Relaxed point defects in As3Ga7O18 (P2/m)

Each is one defect in a periodic cell, named by the atoms that it adds and removes. Nearby atoms may have rearranged, and its site needn't be the most stable one. Unless it was free, the lattice is the bulk crystal's, which may come from another functional.

Hf in place of one Ga atom (As18Ga41HfO108, charge +1), loosely relaxed in r2SCAN+rVV10:
168
Lattice="0 -8.7893 0 -10.0469 0 0.0007 2.2354 0 -19.0659" pbc="T T T"
O 0.496 -5.86 -18.575
O 0.496 -2.93 -18.578
O 0.497 -0.001 -18.573
O -3.998 -7.324 -18.251
O -3.996 -4.395 -18.251
O -3.996 -1.463 -18.251
Ga -0.66 -7.325 -18.006
Ga -0.659 -4.394 -18.005
Ga -0.658 -1.466 -18
O -7.456 -7.325 -17.926
O -7.456 -4.396 -17.927
O -7.456 -1.464 -17.927
O -1.917 -5.859 -17.634
O -1.919 -2.93 -17.635
O -1.917 -0.001 -17.634
As -3.624 -5.859 -17.172
As -3.624 -2.929 -17.169
As -3.624 -0.001 -17.172
O -5.314 -5.859 -16.59
O -5.314 -2.93 -16.6
O -5.315 -0.001 -16.591
Ga -6.532 -7.325 -16.153
O -0.025 -7.324 -16.22
O -0.022 -4.39 -16.219
O -0.02 -1.471 -16.216
Ga -6.538 -4.39 -16.148
Ga -6.539 -1.469 -16.148
O -3.251 -7.325 -15.927
O -3.258 -4.396 -15.922
O -3.257 -1.464 -15.922
O -7.628 -8.783 -15.525
O -7.627 -5.865 -15.524
O -7.625 -2.93 -15.535
Ga 0.51 -5.856 -15.284
Ga 0.53 -2.932 -15.267
Ga 0.511 -0.002 -15.284
O -5.73 -7.324 -14.251
O -5.741 -4.386 -14.265
O -5.74 -1.471 -14.266
Ga -3.904 -7.323 -14.152
Ga -3.921 -4.393 -14.139
Ga -3.921 -1.464 -14.141
O -0.301 -2.93 -13.652
O -0.276 -8.784 -13.649
O -0.276 -5.866 -13.649
Ga -6.968 -5.836 -13.5
Ga -6.967 -0.021 -13.5
Ga -6.952 -2.93 -13.419
O -3.25 -5.858 -13.29
O -8.116 -4.384 -13.298
O -3.261 -2.928 -13.286
O -8.114 -1.474 -13.298
O -3.249 0.001 -13.29
O -8.063 -7.323 -13.218
Ga 0.225 -7.325 -12.483
Ga 0.213 -4.39 -12.487
Ga 0.215 -1.469 -12.487
O -1.685 -7.324 -11.817
O -6.16 -5.762 -11.803
O -1.697 -4.386 -11.816
O -1.696 -1.472 -11.814
O -6.161 -0.096 -11.803
O -6.158 -2.93 -11.739
As -2.763 -5.848 -11.428
As -2.805 -2.929 -11.417
As -2.763 -0.011 -11.428
O -3.942 -7.325 -11.262
O 0.549 -5.856 -11.215
O -3.969 -4.4 -11.243
O 0.569 -2.93 -11.223
O -3.97 -1.458 -11.243
O 0.551 -0.004 -11.216
Hf -5.961 -7.322 -10.619
Ga -5.927 -4.343 -10.549
Ga -5.928 -1.516 -10.549
O -7.851 -7.323 -9.901
O -7.793 -4.402 -9.907
O -7.793 -1.457 -9.908
O -2.381 -5.859 -9.726
O -2.389 -2.929 -9.721
O -2.382 0 -9.725
As 1.057 -5.84 -9.517
As -8.922 -2.93 -9.537
As 1.056 -0.02 -9.516
O -5.405 -5.808 -9.291
O -5.424 -2.929 -9.305
O -5.409 -0.049 -9.292
O -0.055 -7.325 -9.155
O -0.036 -4.383 -9.16
O -0.037 -1.475 -9.16
Ga -1.898 -7.325 -8.471
Ga -1.89 -4.391 -8.474
Ga -1.892 -1.467 -8.473
O -8.38 -8.787 -7.855
O -8.382 -5.862 -7.854
O -8.365 -2.93 -7.855
O -3.846 -7.326 -7.792
O -3.835 -4.387 -7.765
O -3.835 -1.469 -7.766
As -5.004 -5.847 -7.581
As -5.012 -2.929 -7.598
As -5.004 -0.012 -7.582
O -6.115 -7.323 -7.259
O -1.659 -5.857 -7.329
O -1.651 -2.93 -7.327
O -1.66 -0.002 -7.328
O -6.112 -4.394 -7.229
O -6.113 -1.466 -7.229
Ga -8.032 -7.325 -6.583
Ga -8.029 -4.393 -6.585
Ga -8.031 -1.464 -6.584
O 0.292 -7.324 -5.794
O 0.295 -4.395 -5.793
O 0.294 -1.464 -5.794
O -4.573 -8.786 -5.737
O -4.571 -5.863 -5.737
Ga -0.855 -5.858 -5.66
O -4.579 -2.929 -5.736
Ga -0.853 -2.93 -5.657
Ga -0.855 0 -5.658
O -7.52 -8.787 -5.428
O -7.521 -5.86 -5.427
O -7.525 -2.929 -5.424
Ga -3.873 -7.325 -4.904
Ga -3.877 -4.392 -4.914
Ga -3.877 -1.466 -4.912
O -2.061 -7.325 -4.818
O -2.063 -4.395 -4.82
O -2.063 -1.463 -4.818
Ga -8.333 -5.856 -3.805
Ga -8.334 -2.932 -3.802
Ga -8.332 0 -3.805
O -0.18 -5.859 -3.547
O -0.181 -2.93 -3.547
O -0.179 0 -3.548
O -4.554 -7.324 -3.136
O -4.552 -4.395 -3.139
O -4.552 -1.463 -3.138
O -7.785 -7.323 -2.865
Ga -1.264 -7.325 -2.943
O -7.783 -4.394 -2.861
Ga -1.268 -4.394 -2.944
O -7.785 -1.465 -2.864
Ga -1.267 -1.463 -2.944
O -2.492 -8.788 -2.481
O -2.493 -5.86 -2.482
O -2.493 -2.929 -2.482
As -4.179 -5.858 -1.9
As -4.179 -2.929 -1.901
As -4.179 -0.001 -1.899
O -5.885 -5.86 -1.43
O -5.885 -2.929 -1.43
O -5.885 0 -1.43
O -0.35 -7.324 -1.15
O -0.35 -4.395 -1.152
O -0.35 -1.464 -1.151
Ga -7.147 -7.324 -1.087
Ga -7.145 -4.394 -1.081
Ga -7.147 -1.464 -1.085
O -3.808 -7.325 -0.816
O -3.807 -4.394 -0.816
O -3.807 -1.465 -0.816
O -8.3 -8.788 -0.5
O -8.3 -5.859 -0.499
O -8.3 -2.928 -0.5
As -10.044 -5.859 -0.009
As -10.045 -2.93 -0.009
As -10.044 0 -0.009

Hf in place of one Ga atom (As18Ga41HfO108, charge -1), loosely relaxed in r2SCAN+rVV10:
168
Lattice="0 -8.7893 0 -10.0469 0 0.0007 2.2354 0 -19.0659" pbc="T T T"
O 0.496 -5.85 -18.623
O 0.497 -2.949 -18.615
O 0.557 -0.009 -18.623
O -4.026 -7.24 -18.225
O -3.993 -4.399 -18.245
O -3.984 -1.546 -18.25
O -7.491 -7.303 -18.001
Ga -0.628 -7.318 -18.046
O -7.48 -4.406 -17.952
Ga -0.698 -4.393 -18.021
O -7.47 -1.495 -17.954
Ga -0.639 -1.494 -18.041
O -1.777 -0.006 -17.847
O -1.897 -5.859 -17.693
O -1.916 -2.944 -17.698
As -3.489 -0.03 -17.152
As -3.6 -5.844 -17.126
As -3.636 -2.942 -17.124
O -5.358 -5.799 -16.599
O -5.384 -2.96 -16.606
O -5.487 -0.105 -16.628
Hf -6.585 -7.36 -16.153
O -0.024 -7.321 -16.231
O -0.073 -4.387 -16.221
O -0.071 -1.48 -16.225
Ga -6.579 -4.366 -16.117
Ga -6.597 -1.517 -16.118
O -3.267 -4.388 -15.951
O -3.196 -6.935 -15.763
O -3.197 -1.835 -15.779
O -7.737 -5.793 -15.478
O -7.692 -2.94 -15.485
O -7.78 -0.065 -15.444
Ga 0.42 -5.843 -15.255
Ga 0.461 -2.933 -15.261
Ga 0.389 -0.015 -15.255
O -5.756 -7.331 -14.196
O -5.761 -4.408 -14.235
Ga -3.917 -4.395 -14.173
O -5.802 -1.466 -14.219
Ga -3.918 -7.288 -14.107
Ga -3.971 -1.505 -14.136
O -0.322 -5.861 -13.612
O -0.317 -2.94 -13.625
O -0.333 -0.001 -13.607
Ga -6.973 -2.934 -13.37
Ga -6.979 -5.843 -13.34
Ga -7.004 -0.027 -13.338
O -3.302 -0.014 -13.304
O -8.115 -7.32 -13.227
O -3.321 -5.825 -13.197
O -8.119 -4.39 -13.195
O -3.338 -2.954 -13.205
O -8.135 -1.487 -13.184
Ga 0.193 -7.328 -12.441
Ga 0.19 -4.395 -12.437
Ga 0.178 -1.475 -12.438
O -1.729 -7.328 -11.816
O -1.721 -4.394 -11.784
O -1.731 -1.469 -11.813
O -6.152 -5.863 -11.699
O -6.151 -2.934 -11.711
O -6.166 -0.002 -11.702
As -2.823 -5.854 -11.395
As -2.83 -2.938 -11.399
As -2.818 -0.004 -11.413
O -3.983 -7.337 -11.211
O 0.54 -5.865 -11.192
O 0.525 -2.934 -11.184
O -3.982 -1.457 -11.202
O 0.541 -0.003 -11.194
O -3.976 -4.397 -11.145
Ga -5.931 -7.33 -10.55
Ga -5.931 -4.394 -10.554
Ga -5.935 -1.469 -10.558
O -7.793 -7.328 -9.9
O -7.795 -4.397 -9.9
O -7.795 -1.47 -9.9
O -2.363 -5.872 -9.711
O -2.365 -2.923 -9.713
O -2.364 -0.002 -9.723
As -8.926 -5.864 -9.514
As -8.929 -2.933 -9.513
As -8.926 -0.004 -9.515
O -5.446 -5.865 -9.314
O -5.447 -2.93 -9.315
O -5.446 -0.004 -9.316
O -0.012 -7.329 -9.134
O -0.013 -4.4 -9.131
O -0.012 -1.464 -9.132
Ga -1.873 -7.332 -8.486
Ga -1.874 -4.396 -8.485
Ga -1.875 -1.464 -8.488
O -3.838 -7.329 -7.805
O -8.35 -5.863 -7.839
O -3.837 -4.397 -7.802
O -8.352 -2.933 -7.838
O -3.838 -1.466 -7.806
O -8.349 -0.003 -7.838
As -5.01 -5.865 -7.629
As -5.009 -2.931 -7.63
As -5.01 -0.004 -7.63
O -1.658 -5.864 -7.331
O -1.657 -2.93 -7.332
O -1.658 -0.003 -7.331
O -6.104 -7.329 -7.235
O -6.103 -4.397 -7.234
O -6.105 -1.467 -7.235
Ga -8.006 -7.329 -6.58
Ga -8.004 -4.397 -6.579
Ga -8.006 -1.467 -6.579
O 0.309 -7.328 -5.821
O -4.557 -5.865 -5.772
O 0.312 -4.398 -5.825
O -4.556 -2.929 -5.771
O 0.31 -1.468 -5.823
O -4.559 -0.003 -5.775
Ga -0.828 -5.86 -5.685
Ga -0.827 -2.934 -5.685
Ga -0.829 -0.003 -5.683
O -7.509 -5.865 -5.407
O -7.51 -2.93 -5.405
O -7.512 -0.003 -5.402
Ga -3.859 -7.331 -4.951
Ga -3.852 -4.397 -4.965
Ga -3.857 -1.464 -4.951
O -2.04 -4.397 -4.858
O -2.045 -7.332 -4.85
O -2.044 -1.463 -4.849
Ga -8.309 -5.866 -3.78
Ga -8.309 -2.928 -3.777
Ga -8.305 -0.003 -3.771
O -0.162 -5.861 -3.586
O -0.163 -2.933 -3.586
O -0.16 -0.005 -3.577
O -4.549 -7.339 -3.188
O -4.542 -4.399 -3.2
O -4.55 -1.454 -3.189
Ga -1.256 -7.328 -2.983
Ga -1.255 -4.396 -2.986
Ga -1.255 -1.469 -2.978
O -7.769 -7.327 -2.83
O -7.784 -4.398 -2.84
O -7.772 -1.466 -2.827
O -2.481 -5.859 -2.547
O -2.483 -2.935 -2.549
O -2.476 -0.004 -2.518
As -4.171 -5.859 -1.953
As -4.172 -2.937 -1.952
As -4.168 -0.003 -1.933
O -5.873 -5.854 -1.48
O -5.874 -2.942 -1.487
O -5.865 -0.001 -1.415
O -0.336 -7.318 -1.218
O -0.346 -4.392 -1.195
O -0.326 -1.487 -1.203
Ga -7.103 -7.311 -1.031
Ga -7.114 -4.397 -1.048
Ga -7.104 -1.483 -1.028
O -3.787 -7.308 -0.885
O -3.791 -4.399 -0.883
O -3.786 -1.489 -0.887
O -8.308 -5.854 -0.52
O -8.295 -2.943 -0.51
O -8.289 -0.001 -0.504
As -0.011 -5.846 -0.077
As -10.033 -0.026 -0.078
As -10.034 -2.939 -0.014

Hf in place of one Ga atom (As18Ga41HfO108, charge +1), relaxed in HSE06:
168
Lattice="0 -8.7893 0 -10.0469 0 0.0007 2.2354 0 -19.0659" pbc="T T T"
O 0.505 -5.859 -18.55
O 0.505 -2.93 -18.552
O 0.505 0 -18.55
O -3.987 -7.324 -18.237
O -3.985 -4.395 -18.238
O -3.985 -1.463 -18.238
Ga -0.656 -7.324 -17.987
Ga -0.653 -4.393 -17.981
Ga -0.653 -1.465 -17.981
O -7.443 -7.325 -17.937
O -7.443 -4.397 -17.939
O -7.443 -1.461 -17.939
O -1.915 -5.858 -17.615
O -1.916 -2.93 -17.615
O -1.915 0 -17.615
As -3.623 -5.858 -17.168
As -3.623 -2.929 -17.166
As -3.623 -0.001 -17.168
O -5.308 -5.858 -16.595
O -5.306 -2.93 -16.603
O -5.308 -0.001 -16.595
O -0.006 -7.325 -16.209
O -0.004 -4.39 -16.205
O -0.004 -1.469 -16.204
Ga -6.521 -7.324 -16.146
Ga -6.53 -4.389 -16.141
Ga -6.53 -1.47 -16.141
O -3.268 -7.325 -15.931
O -3.272 -4.395 -15.927
O -3.272 -1.463 -15.927
O -7.613 -8.782 -15.517
O -7.613 -5.866 -15.517
O -7.614 -2.93 -15.543
Ga 0.528 -5.856 -15.288
Ga 0.549 -2.93 -15.27
Ga 0.53 -0.003 -15.287
O -5.724 -4.386 -14.264
O -5.723 -1.472 -14.264
O -5.712 -7.325 -14.249
Ga -3.898 -7.325 -14.152
Ga -3.914 -4.394 -14.143
Ga -3.913 -1.465 -14.142
O -0.216 -8.78 -13.646
O -0.216 -5.867 -13.646
O -0.247 -2.93 -13.649
Ga -6.946 -5.835 -13.474
Ga -6.946 -0.024 -13.474
Ga -6.928 -2.93 -13.387
O -3.247 -5.858 -13.301
O -8.075 -4.382 -13.275
O -3.257 -2.93 -13.298
O -8.075 -1.477 -13.276
O -3.247 -0.001 -13.301
O -8.015 -7.325 -13.175
Ga 0.26 -7.324 -12.474
Ga 0.249 -4.39 -12.482
Ga 0.249 -1.469 -12.482
O -1.69 -7.324 -11.845
O -6.137 -5.77 -11.778
O -1.693 -4.388 -11.843
O -1.693 -1.47 -11.843
O -6.137 -0.089 -11.778
O -6.142 -2.929 -11.714
As -2.755 -5.846 -11.451
As -2.755 -0.013 -11.451
As -2.794 -2.929 -11.439
O -3.932 -7.325 -11.277
O -3.945 -4.397 -11.258
O -3.945 -1.461 -11.258
O 0.56 -5.855 -11.209
O 0.576 -2.93 -11.216
O 0.561 -0.003 -11.209
Hf -5.951 -7.324 -10.611
Ga -5.923 -4.346 -10.538
Ga -5.924 -1.512 -10.538
O -7.843 -7.324 -9.903
O -7.799 -4.399 -9.903
O -7.799 -1.459 -9.902
O -2.375 -8.788 -9.757
O -2.374 -5.859 -9.757
O -2.376 -2.93 -9.751
As 1.064 -5.839 -9.519
As -8.92 -2.93 -9.538
As 1.063 -0.02 -9.519
O -5.419 -5.817 -9.279
O -5.434 -2.93 -9.288
O -5.42 -0.04 -9.278
O -0.041 -7.325 -9.166
O -0.027 -4.385 -9.17
O -0.028 -1.473 -9.17
Ga -1.899 -7.324 -8.494
Ga -1.898 -4.391 -8.496
Ga -1.898 -1.468 -8.495
O -8.387 -8.786 -7.863
O -8.389 -5.861 -7.862
O -8.379 -2.93 -7.86
O -3.869 -7.325 -7.792
O -3.862 -4.388 -7.761
O -3.861 -1.47 -7.762
As -5.017 -5.848 -7.573
As -5.026 -2.93 -7.585
As -5.016 -0.011 -7.573
O -1.675 -5.857 -7.358
O -1.667 -2.93 -7.356
O -1.675 -0.001 -7.358
O -6.118 -7.325 -7.24
O -6.116 -4.394 -7.21
O -6.116 -1.465 -7.21
Ga -8.065 -7.324 -6.587
Ga -8.064 -4.393 -6.588
Ga -8.063 -1.466 -6.588
O 0.25 -7.325 -5.819
O 0.251 -4.396 -5.818
O 0.252 -1.463 -5.818
O -4.574 -8.786 -5.737
O -4.573 -5.862 -5.737
Ga -0.88 -5.859 -5.691
O -4.582 -2.93 -5.733
Ga -0.877 -2.929 -5.689
Ga -0.881 0 -5.691
O -7.578 -8.788 -5.428
O -7.579 -5.859 -5.427
O -7.583 -2.93 -5.423
Ga -3.888 -7.324 -4.904
Ga -3.89 -4.392 -4.911
Ga -3.891 -1.467 -4.912
O -2.084 -7.325 -4.823
O -2.085 -4.395 -4.823
O -2.085 -1.463 -4.823
Ga -8.352 -5.859 -3.796
Ga -8.353 -2.929 -3.793
Ga -8.353 0 -3.797
O -0.191 -5.859 -3.54
O -0.192 -2.93 -3.541
O -0.191 0 -3.54
O -4.537 -7.325 -3.127
O -4.536 -4.395 -3.128
O -4.536 -1.462 -3.128
Ga -1.273 -7.324 -2.952
Ga -1.275 -4.395 -2.953
Ga -1.275 -1.464 -2.952
O -7.801 -7.325 -2.869
O -7.801 -4.395 -2.867
O -7.801 -1.463 -2.868
O -2.498 -8.788 -2.473
O -2.499 -5.859 -2.474
O -2.499 -2.93 -2.474
As -4.178 -5.858 -1.897
As -4.179 -2.93 -1.898
As -4.178 -0.001 -1.897
O -5.886 -5.859 -1.44
O -5.887 -2.93 -1.441
O -5.886 0.001 -1.44
Ga -7.153 -7.324 -1.097
O -0.366 -7.325 -1.13
Ga -7.153 -4.394 -1.095
O -0.365 -4.394 -1.131
Ga -7.153 -1.464 -1.095
O -0.365 -1.463 -1.131
O -3.816 -7.325 -0.82
O -3.816 -4.394 -0.82
O -3.816 -1.465 -0.82
O -8.309 -8.788 -0.514
O -8.309 -5.859 -0.514
O -8.309 -2.929 -0.514
As -10.045 -5.859 -0.006
As -10.045 -2.929 -0.005
As -10.045 0 -0.006

Hf in place of one Ga atom (As18Ga41HfO108, atomic moments summing to 0.9 μB), loosely relaxed in HSE06:
168
Lattice="0 -8.7893 0 -10.0469 0 0.0007 2.2354 0 -19.0659" pbc="T T T"
O 0.494 -5.861 -18.547
O 0.493 -2.932 -18.55
O 0.494 -0.002 -18.547
O -4 -7.326 -18.233
O -3.999 -4.396 -18.235
O -3.999 -1.463 -18.235
Ga -0.665 -7.326 -18
Ga -0.662 -4.394 -17.991
Ga -0.661 -1.467 -17.991
O -7.443 -7.327 -17.935
O -7.443 -4.399 -17.937
O -7.443 -1.462 -17.937
O -1.918 -5.859 -17.626
O -1.919 -2.931 -17.627
O -1.918 -0.001 -17.626
As -3.631 -5.858 -17.165
As -3.631 -2.93 -17.163
As -3.631 -0.002 -17.165
O -5.327 -5.86 -16.584
O -5.325 -2.932 -16.593
O -5.327 -0.003 -16.584
Ga -6.536 -7.326 -16.156
O -0.023 -7.327 -16.206
Ga -6.544 -4.391 -16.151
O -0.019 -4.391 -16.2
Ga -6.544 -1.472 -16.15
O -0.019 -1.471 -16.2
O -3.273 -7.327 -15.922
O -3.278 -4.396 -15.917
O -3.278 -1.464 -15.916
O -7.628 -8.782 -15.497
O -7.628 -5.869 -15.496
O -7.628 -2.932 -15.524
Ga 0.515 -5.859 -15.295
Ga 0.537 -2.931 -15.275
Ga 0.516 -0.004 -15.294
O -5.735 -4.388 -14.256
O -5.735 -1.474 -14.256
O -5.724 -7.327 -14.24
Ga -3.909 -7.326 -14.159
Ga -3.923 -4.395 -14.149
Ga -3.922 -1.466 -14.148
O -0.216 -8.78 -13.644
O -0.216 -5.871 -13.644
O -0.252 -2.932 -13.647
Ga -6.952 -5.837 -13.479
Ga -6.952 -0.026 -13.478
Ga -6.931 -2.931 -13.393
O -3.263 -5.86 -13.29
O -8.075 -4.384 -13.252
O -3.274 -2.931 -13.286
O -8.076 -1.478 -13.255
O -3.263 -0.001 -13.29
O -8.011 -7.326 -13.139
Ga 0.256 -7.326 -12.475
Ga 0.245 -4.391 -12.485
Ga 0.245 -1.471 -12.485
O -1.697 -7.326 -11.846
O -6.129 -5.764 -11.782
O -1.697 -4.387 -11.848
O -1.695 -1.473 -11.848
O -6.13 -0.096 -11.78
O -6.141 -2.93 -11.715
As -2.758 -5.843 -11.452
As -2.758 -0.019 -11.452
As -2.796 -2.93 -11.439
O -3.928 -7.327 -11.265
O 0.546 -5.855 -11.203
O -3.945 -4.396 -11.243
O 0.565 -2.931 -11.211
O -3.946 -1.464 -11.242
O 0.548 -0.005 -11.204
Hf -5.953 -7.325 -10.623
Ga -5.921 -4.346 -10.543
Ga -5.921 -1.515 -10.542
O -7.844 -7.325 -9.909
O -7.8 -4.4 -9.909
O -7.799 -1.461 -9.909
O -2.366 -5.861 -9.759
O -2.367 -2.931 -9.753
O -2.366 0.001 -9.758
As 1.066 -5.841 -9.52
As -8.918 -2.931 -9.539
As 1.064 -0.021 -9.519
O -5.423 -5.818 -9.281
O -5.438 -2.931 -9.29
O -5.424 -0.042 -9.281
O -0.037 -7.327 -9.158
O -0.022 -4.387 -9.162
O -0.023 -1.474 -9.162
Ga -1.896 -7.325 -8.491
Ga -1.895 -4.392 -8.494
Ga -1.895 -1.469 -8.493
O -8.373 -8.788 -7.869
O -8.374 -5.862 -7.868
O -8.363 -2.931 -7.866
O -3.867 -7.326 -7.807
O -3.857 -4.389 -7.777
O -3.857 -1.47 -7.778
As -5.011 -5.849 -7.578
As -5.018 -2.93 -7.589
As -5.011 -0.013 -7.578
O -1.673 -5.858 -7.358
O -1.666 -2.931 -7.356
O -1.673 -0.003 -7.358
O -6.11 -7.326 -7.239
O -6.108 -4.394 -7.21
O -6.108 -1.467 -7.21
Ga -8.057 -7.325 -6.586
Ga -8.055 -4.394 -6.587
Ga -8.055 -1.467 -6.587
O -4.557 -8.787 -5.753
O 0.255 -7.326 -5.843
O -4.556 -5.863 -5.752
O 0.257 -4.396 -5.843
O 0.257 -1.464 -5.843
Ga -0.872 -5.86 -5.687
O -4.562 -2.931 -5.749
Ga -0.869 -2.93 -5.685
Ga -0.873 -0.001 -5.687
O -7.57 -5.861 -5.43
O -7.574 -2.931 -5.426
O -7.57 0.001 -5.431
Ga -3.877 -7.325 -4.904
Ga -3.878 -4.393 -4.91
Ga -3.88 -1.467 -4.911
O -2.072 -7.326 -4.835
O -2.072 -4.396 -4.834
O -2.073 -1.464 -4.835
Ga -8.338 -5.86 -3.792
Ga -8.339 -2.93 -3.789
Ga -8.339 -0.001 -3.794
O -0.179 -5.859 -3.564
O -0.18 -2.931 -3.564
O -0.179 -0.001 -3.564
O -4.533 -7.326 -3.144
O -4.532 -4.396 -3.146
O -4.532 -1.463 -3.146
O -7.788 -7.326 -2.876
Ga -1.259 -7.324 -2.945
O -7.788 -4.396 -2.874
Ga -1.261 -4.395 -2.945
O -7.788 -1.464 -2.874
Ga -1.261 -1.465 -2.945
O -2.484 -8.788 -2.493
O -2.485 -5.859 -2.493
O -2.485 -2.93 -2.493
As -4.173 -5.859 -1.907
As -4.173 -2.931 -1.907
As -4.173 -0.002 -1.907
O -5.884 -5.86 -1.441
O -5.884 -2.931 -1.441
O -5.884 -0.001 -1.441
Ga -7.146 -7.325 -1.089
O -0.369 -7.326 -1.138
Ga -7.145 -4.395 -1.087
O -0.368 -4.395 -1.139
Ga -7.146 -1.464 -1.087
O -0.368 -1.464 -1.139
O -3.804 -7.326 -0.834
O -3.804 -4.395 -0.834
O -3.804 -1.465 -0.834
O -8.3 -8.788 -0.522
O -8.3 -5.859 -0.523
O -8.3 -2.93 -0.522
As 0.001 -5.861 -0.009
As 0.001 -2.93 -0.008
As 0.001 -0.001 -0.009
